Relaxed structures: R-3m NaScO2(0001) on I-42d CuAlSe2(101)

8 cells of NaScO2(0001) on 2 of CuAlSe2(101), with [1-100] along [010]; the film is strained by +2.0% and −2.2% in the plane and +0.2% along its normal. The learned potential PET-MAD placed the film on the substrate, for up to three pairs of terminations. DFT then relaxed up to 6 Å on each side of the interface, with the rest of the substrate held and the rest of the film rigid, and the same atoms of each slab alone.

The interface (20 Al, 20 Cu, 32 Na, 64 O, 32 Sc and 40 Se atoms), relaxed in r2SCAN+rVV10:
208
Lattice="5.5753 0 0 0 12.3435 0 0 0 60.48" pbc="T T F"
Se 3.804 1.655 6.826
Se 1.016 7.827 6.826
Cu 5.459 0.36 7.611
Cu 2.671 6.532 7.611
Cu 5.234 2.908 8.163
Cu 2.446 9.079 8.163
Se 4.31 5.214 8.452
Se 1.522 11.385 8.452
Al 2.887 1.017 8.904
Al 0.099 7.189 8.904
Se 1.459 2.843 9.665
Se 4.247 9.015 9.665
Al 2.794 4.758 10.258
Al 0.006 10.93 10.258
Se 4.179 0.419 10.875
Se 1.391 6.59 10.875
Cu 0 2.277 11.493
Cu 2.787 8.448 11.493
Se 4.17 4.128 12.122
Se 1.382 10.3 12.122
Cu 0 5.986 12.744
Cu 2.788 12.158 12.744
Se 1.394 1.677 13.376
Se 4.181 7.849 13.376
Al 2.788 3.53 13.988
Al 0 9.701 13.988
Se 1.405 5.387 14.609
Se 4.193 11.559 14.609
Al 0 1.073 15.231
Al 2.788 7.245 15.231
Se 4.181 2.926 15.843
Se 1.394 9.098 15.843
Cu 0 4.789 16.475
Cu 2.788 10.961 16.475
Se 1.382 0.475 17.096
Se 4.17 6.646 17.096
Cu 2.788 2.333 17.718
Cu 0 8.504 17.718
Se 1.394 4.195 18.35
Se 4.181 10.367 18.35
Al 2.788 6.048 18.962
Al 0 12.22 18.962
Se 4.193 1.734 19.584
Se 1.405 7.906 19.584
Al 0 3.592 20.205
Al 2.788 9.763 20.205
Se 4.181 5.444 20.817
Se 1.394 11.616 20.817
Cu 2.788 1.135 21.449
Cu 0 7.307 21.449
Se 1.382 2.993 22.071
Se 4.17 9.165 22.071
Cu 2.788 4.851 22.693
Cu 0 11.023 22.693
Se 4.181 0.542 23.324
Se 1.394 6.714 23.324
Al 0 2.394 23.936
Al 2.788 8.566 23.936
Se 4.193 4.252 24.558
Se 1.405 10.424 24.558
Al 0 6.11 25.18
Al 2.788 12.282 25.18
Se 1.425 1.807 25.765
Se 4.22 7.986 25.764
Cu 2.737 3.682 26.562
Cu 5.551 9.851 26.559
Se 4.225 11.818 27.041
Se 1.409 5.645 27.062
Cu 0.261 1.27 27.815
Cu 3.045 7.418 27.784
Se 4.329 3.093 28.234
Se 1.577 9.265 28.225
Al 2.849 11.227 28.941
Al 0.011 5.043 28.955
Al 2.135 2.724 29.108
Al 5.016 8.872 29.173
Se 1.422 0.562 29.8
Se 4.171 6.754 29.778
Se 4.321 10.528 30.632
Se 1.335 4.247 30.693
Na 2.909 2.808 32.719
Na 2.907 5.908 32.675
Na 2.864 8.994 32.696
Na 2.835 12.085 32.713
O 3.835 1.274 34.035
O 3.846 4.364 34.027
O 3.838 7.454 34.022
O 3.827 10.541 34.047
O 1.158 2.817 34.126
O 1.158 5.909 34.105
O 1.145 8.999 34.114
O 1.142 12.08 34.134
Sc 4.87 2.823 35.071
Sc 4.867 5.909 35.058
Sc 4.861 8.994 35.065
Sc 4.858 12.08 35.074
Sc 2.029 1.28 35.23
Sc 2.036 4.367 35.21
Sc 2.032 7.451 35.209
Sc 2.025 10.536 35.228
O 0.165 4.37 36.237
O 0.162 7.449 36.235
O 0.157 10.533 36.249
O 0.159 1.282 36.251
O 2.998 2.826 36.288
O 2.997 5.91 36.279
O 2.992 8.99 36.287
O 2.99 12.08 36.297
Na 3.915 1.281 37.827
Na 1.095 2.827 37.847
Na 3.917 4.369 37.821
Na 1.095 5.91 37.842
Na 3.916 7.451 37.82
Na 1.093 8.991 37.846
Na 3.914 10.536 37.826
Na 1.091 12.08 37.851
O 2.03 1.28 39.419
O 4.818 2.823 39.419
O 2.03 4.366 39.419
O 4.818 5.909 39.419
O 2.03 7.452 39.419
O 4.818 8.995 39.419
O 2.03 10.538 39.419
O 4.818 12.081 39.419
Sc 0.174 1.28 40.531
Sc 2.962 2.823 40.531
Sc 0.174 4.366 40.531
Sc 2.962 5.909 40.531
Sc 0.174 7.452 40.531
Sc 2.962 8.995 40.531
Sc 0.174 10.538 40.531
Sc 2.962 12.081 40.531
O 3.893 1.28 41.644
O 1.105 2.823 41.644
O 3.893 4.366 41.644
O 1.105 5.909 41.644
O 3.893 7.452 41.644
O 1.105 8.995 41.644
O 3.893 10.538 41.644
O 1.105 12.081 41.644
Na 2.032 1.281 43.212
Na 4.82 2.824 43.212
Na 2.032 4.366 43.212
Na 4.82 5.909 43.212
Na 2.032 7.452 43.212
Na 4.82 8.995 43.212
Na 2.032 10.538 43.212
Na 4.82 12.081 43.212
O 0.172 1.28 44.782
O 2.959 2.823 44.782
O 0.172 4.366 44.782
O 2.959 5.909 44.782
O 0.172 7.452 44.782
O 2.959 8.995 44.782
O 0.172 10.538 44.782
O 2.959 12.081 44.782
Sc 3.891 1.28 45.894
Sc 1.103 2.823 45.894
Sc 3.891 4.366 45.894
Sc 1.103 5.909 45.894
Sc 3.891 7.452 45.894
Sc 1.103 8.995 45.894
Sc 3.891 10.538 45.894
Sc 1.103 12.081 45.894
O 2.034 1.28 47.006
O 4.822 2.823 47.006
O 2.034 4.366 47.006
O 4.822 5.909 47.006
O 2.034 7.452 47.006
O 4.822 8.995 47.006
O 2.034 10.538 47.006
O 4.822 12.081 47.006
Na 0.179 1.281 48.571
Na 2.938 2.824 48.597
Na 0.179 4.367 48.571
Na 2.938 5.91 48.597
Na 0.179 7.453 48.571
Na 2.938 8.996 48.597
Na 0.179 10.539 48.571
Na 2.938 12.082 48.597
O 3.856 1.281 50.117
O 1.114 2.824 50.148
O 3.856 4.367 50.117
O 1.114 5.91 50.148
O 3.856 7.453 50.117
O 1.114 8.996 50.148
O 3.856 10.539 50.117
O 1.114 12.082 50.148
Sc 4.826 2.826 51.17
Sc 4.826 5.912 51.17
Sc 4.826 8.998 51.17
Sc 4.826 12.083 51.17
Sc 1.986 1.283 51.325
Sc 1.986 4.369 51.325
Sc 1.986 7.455 51.325
Sc 1.986 10.541 51.325
O 0.13 1.282 52.276
O 0.13 4.368 52.276
O 0.13 7.454 52.276
O 0.13 10.54 52.276
O 3.007 2.826 52.372
O 3.007 5.912 52.372
O 3.007 8.998 52.372
O 3.007 12.084 52.372
Na 3.976 1.282 53.668
Na 3.976 4.368 53.668
Na 3.976 7.454 53.668
Na 3.976 10.54 53.668

The strained slab of R-3m NaScO2(0001) alone (32 Na, 64 O and 32 Sc atoms), relaxed in r2SCAN+rVV10:
128
Lattice="5.5753 0 0 0 12.3435 0 0 0 34.56" pbc="T T F"
Na 2.872 2.829 6.834
Na 2.872 5.914 6.834
Na 2.872 9 6.834
Na 2.872 12.086 6.834
O 3.84 1.286 8.082
O 3.84 4.372 8.082
O 3.84 7.458 8.082
O 3.84 10.543 8.082
O 1.144 2.829 8.182
O 1.144 5.915 8.182
O 1.144 9 8.182
O 1.144 12.086 8.182
Sc 4.864 2.829 9.143
Sc 4.864 5.915 9.143
Sc 4.864 9.001 9.143
Sc 4.864 12.086 9.143
Sc 2.022 1.286 9.302
Sc 2.022 4.372 9.302
Sc 2.022 7.457 9.302
Sc 2.022 10.543 9.302
O 0.157 1.286 10.311
O 2.994 2.829 10.348
O 0.157 4.372 10.311
O 2.994 5.915 10.348
O 0.157 7.457 10.311
O 2.994 9 10.348
O 0.157 10.543 10.311
O 2.994 12.086 10.348
Na 3.908 1.286 11.894
Na 1.088 2.829 11.923
Na 3.908 4.372 11.894
Na 1.088 5.915 11.923
Na 3.908 7.457 11.894
Na 1.088 9 11.923
Na 3.908 10.543 11.894
Na 1.088 12.086 11.923
O 2.025 1.286 13.487
O 4.813 2.829 13.487
O 2.025 4.372 13.487
O 4.813 5.915 13.487
O 2.025 7.458 13.487
O 4.813 9.001 13.487
O 2.025 10.543 13.487
O 4.813 12.086 13.487
Sc 0.169 1.286 14.599
Sc 2.957 2.829 14.599
Sc 0.169 4.372 14.599
Sc 2.957 5.915 14.599
Sc 0.169 7.458 14.599
Sc 2.957 9 14.599
Sc 0.169 10.543 14.599
Sc 2.957 12.086 14.599
O 3.888 1.286 15.711
O 1.1 2.828 15.711
O 3.888 4.371 15.711
O 1.1 5.914 15.711
O 3.888 7.457 15.711
O 1.1 9 15.711
O 3.888 10.543 15.711
O 1.1 12.086 15.711
Na 2.027 1.286 17.28
Na 4.815 2.829 17.28
Na 2.027 4.372 17.28
Na 4.815 5.915 17.28
Na 2.027 7.458 17.28
Na 4.815 9.001 17.28
Na 2.027 10.543 17.28
Na 4.815 12.086 17.28
O 0.167 1.286 18.849
O 2.954 2.829 18.849
O 0.167 4.372 18.849
O 2.954 5.915 18.849
O 0.167 7.458 18.849
O 2.954 9.001 18.849
O 0.167 10.543 18.849
O 2.954 12.086 18.849
Sc 3.886 1.286 19.961
Sc 1.098 2.829 19.961
Sc 3.886 4.372 19.961
Sc 1.098 5.915 19.961
Sc 3.886 7.458 19.961
Sc 1.098 9 19.961
Sc 3.886 10.543 19.961
Sc 1.098 12.086 19.961
O 2.03 1.286 21.074
O 4.817 2.828 21.074
O 2.03 4.371 21.074
O 4.817 5.914 21.074
O 2.03 7.457 21.074
O 4.817 9 21.074
O 2.03 10.543 21.074
O 4.817 12.086 21.074
Na 0.174 1.286 22.639
Na 0.174 4.372 22.639
Na 0.174 7.458 22.639
Na 0.174 10.544 22.639
Na 2.933 2.829 22.665
Na 2.933 5.915 22.665
Na 2.933 9.001 22.665
Na 2.933 12.087 22.665
O 3.851 1.286 24.185
O 1.109 2.83 24.215
O 3.851 4.372 24.185
O 1.109 5.915 24.215
O 3.851 7.458 24.185
O 1.109 9.001 24.215
O 3.851 10.544 24.185
O 1.109 12.087 24.215
Sc 4.821 2.831 25.238
Sc 4.821 5.917 25.238
Sc 4.821 9.003 25.238
Sc 4.821 12.089 25.238
Sc 1.981 1.288 25.392
Sc 1.981 4.374 25.392
Sc 1.981 7.46 25.392
Sc 1.981 10.546 25.392
O 0.125 1.287 26.344
O 0.125 4.373 26.344
O 0.125 7.459 26.344
O 0.125 10.545 26.344
O 3.002 2.831 26.44
O 3.002 5.917 26.44
O 3.002 9.003 26.44
O 3.002 12.089 26.44
Na 3.971 1.288 27.736
Na 3.971 4.374 27.736
Na 3.971 7.46 27.736
Na 3.971 10.546 27.736

The interface (20 Al, 20 Cu, 32 Na, 64 O, 32 Sc and 40 Se atoms), relaxed in r2SCAN+rVV10:
208
Lattice="5.5753 0 0 0 12.3435 0 0 0 60.48" pbc="T T F"
Se 4.197 5.327 6.795
Se 1.409 11.499 6.795
Se 1.351 2.928 7.755
Se 4.138 9.099 7.755
Al 2.342 0.839 8.041
Al 5.13 7.01 8.041
Al 2.795 4.652 8.542
Al 0.007 10.823 8.542
Se 4.282 0.416 9.297
Se 1.495 6.588 9.297
Cu 0.175 2.303 9.737
Cu 2.963 8.474 9.737
Se 4.17 4.068 10.451
Se 1.383 10.24 10.451
Cu 5.533 5.962 11.026
Cu 2.746 12.133 11.026
Se 1.403 1.677 11.722
Se 4.191 7.849 11.722
Al 2.788 3.53 12.319
Al 0 9.701 12.319
Se 1.405 5.387 12.94
Se 4.193 11.559 12.94
Al 0 1.073 13.562
Al 2.788 7.245 13.562
Se 4.181 2.926 14.174
Se 1.394 9.098 14.174
Cu 0 4.789 14.806
Cu 2.788 10.961 14.806
Se 1.382 0.475 15.428
Se 4.17 6.646 15.428
Cu 2.788 2.333 16.049
Cu 0 8.504 16.049
Se 1.394 4.195 16.681
Se 4.181 10.367 16.681
Al 2.788 6.048 17.293
Al 0 12.22 17.293
Se 4.193 1.734 17.915
Se 1.405 7.906 17.915
Al 0 3.592 18.536
Al 2.788 9.763 18.536
Se 4.181 5.444 19.148
Se 1.394 11.616 19.148
Cu 2.788 1.135 19.78
Cu 0 7.307 19.78
Se 1.382 2.993 20.402
Se 4.17 9.165 20.402
Cu 2.788 4.851 21.023
Cu 0 11.023 21.023
Se 4.181 0.542 21.655
Se 1.394 6.714 21.655
Al 0 2.394 22.267
Al 2.788 8.566 22.267
Se 4.193 4.252 22.889
Se 1.405 10.424 22.889
Al 0 6.11 23.511
Al 2.788 12.282 23.511
Se 1.394 1.791 24.122
Se 4.181 7.962 24.122
Cu 2.788 3.654 24.754
Cu 0 9.825 24.754
Se 1.382 5.511 25.376
Se 4.17 11.683 25.376
Cu 5.571 1.199 26.001
Cu 2.782 7.367 25.999
Se 4.181 3.062 26.631
Se 1.393 9.234 26.614
Al 0.008 4.894 27.246
Al 2.795 11.072 27.235
Se 1.452 0.638 27.837
Se 4.23 6.803 27.832
Al 2.899 2.444 28.584
Al 0.073 8.639 28.553
Se 1.506 4.401 29.09
Se 4.283 10.591 29.069
Cu 2.403 6.696 29.295
Cu 5.284 0.552 29.369
Cu 2.635 9.203 29.802
Cu 5.518 3.181 30.195
Se 0.944 7.968 30.641
Se 3.823 1.797 30.662
Na 2.339 0.329 32.766
Na 2.385 3.439 32.755
Na 2.418 6.516 32.764
Na 2.376 9.615 32.786
O 3.333 1.887 34.043
O 3.349 4.975 34.03
O 3.348 8.066 34.046
O 3.334 11.152 34.049
O 0.635 0.346 34.137
O 0.643 3.433 34.106
O 0.655 6.523 34.124
O 0.644 9.61 34.147
Sc 4.357 0.348 35.092
Sc 4.363 3.433 35.084
Sc 4.372 6.522 35.09
Sc 4.365 9.608 35.098
Sc 1.523 1.89 35.242
Sc 1.528 4.98 35.235
Sc 1.528 8.064 35.246
Sc 1.52 11.149 35.26
O 2.486 0.354 36.304
O 5.233 1.898 36.257
O 2.49 3.437 36.29
O 5.24 4.974 36.252
O 2.496 6.515 36.294
O 5.237 8.059 36.264
O 2.492 9.606 36.307
O 5.23 11.152 36.271
Na 3.408 1.895 37.842
Na 3.41 4.978 37.84
Na 3.41 8.062 37.844
Na 3.408 11.151 37.847
Na 0.587 0.353 37.872
Na 0.59 3.437 37.867
Na 0.593 6.52 37.869
Na 0.588 9.606 37.873
O 4.313 0.35 39.437
O 1.525 1.893 39.437
O 4.313 3.436 39.437
O 1.525 4.979 39.437
O 4.313 6.522 39.437
O 1.525 8.065 39.437
O 4.313 9.608 39.437
O 1.525 11.151 39.437
Sc 2.457 0.35 40.549
Sc 5.244 1.893 40.549
Sc 2.457 3.436 40.549
Sc 5.244 4.979 40.549
Sc 2.457 6.522 40.549
Sc 5.244 8.065 40.549
Sc 2.457 9.608 40.549
Sc 5.244 11.151 40.549
O 0.6 0.35 41.661
O 3.388 1.893 41.661
O 0.6 3.436 41.661
O 3.388 4.979 41.661
O 0.6 6.522 41.661
O 3.388 8.065 41.661
O 0.6 9.607 41.661
O 3.388 11.15 41.661
Na 4.315 0.35 43.23
Na 1.527 1.893 43.23
Na 4.315 3.436 43.23
Na 1.527 4.979 43.23
Na 4.315 6.522 43.23
Na 1.527 8.065 43.23
Na 4.315 9.608 43.23
Na 1.527 11.151 43.23
O 2.454 0.35 44.799
O 5.242 1.893 44.799
O 2.454 3.436 44.799
O 5.242 4.979 44.799
O 2.454 6.522 44.799
O 5.242 8.065 44.799
O 2.454 9.608 44.799
O 5.242 11.151 44.799
Sc 0.598 0.35 45.911
Sc 3.386 1.893 45.911
Sc 0.598 3.436 45.911
Sc 3.386 4.979 45.911
Sc 0.598 6.522 45.911
Sc 3.386 8.065 45.911
Sc 0.598 9.608 45.911
Sc 3.386 11.151 45.911
O 4.317 0.35 47.024
O 1.529 1.893 47.024
O 4.317 3.436 47.024
O 1.529 4.979 47.024
O 4.317 6.522 47.024
O 1.529 8.065 47.024
O 4.317 9.607 47.024
O 1.529 11.15 47.024
Na 2.433 0.35 48.615
Na 5.249 1.894 48.589
Na 2.433 3.436 48.615
Na 5.249 4.979 48.589
Na 2.433 6.522 48.615
Na 5.249 8.065 48.589
Na 2.433 9.608 48.615
Na 5.249 11.151 48.589
O 3.35 1.894 50.135
O 3.35 4.98 50.135
O 3.35 8.066 50.135
O 3.35 11.151 50.135
O 0.609 0.351 50.165
O 0.609 3.437 50.165
O 0.609 6.523 50.165
O 0.609 9.609 50.165
Sc 4.321 0.352 51.188
Sc 4.321 3.438 51.188
Sc 4.321 6.524 51.188
Sc 4.321 9.61 51.188
Sc 1.48 1.896 51.342
Sc 1.48 4.981 51.342
Sc 1.48 8.067 51.342
Sc 1.48 11.153 51.342
O 5.2 1.894 52.294
O 5.2 4.98 52.294
O 5.2 8.066 52.294
O 5.2 11.152 52.294
O 2.502 0.353 52.39
O 2.502 3.439 52.39
O 2.502 6.525 52.39
O 2.502 9.61 52.39
Na 3.471 1.895 53.686
Na 3.471 4.981 53.686
Na 3.471 8.067 53.686
Na 3.471 11.153 53.686
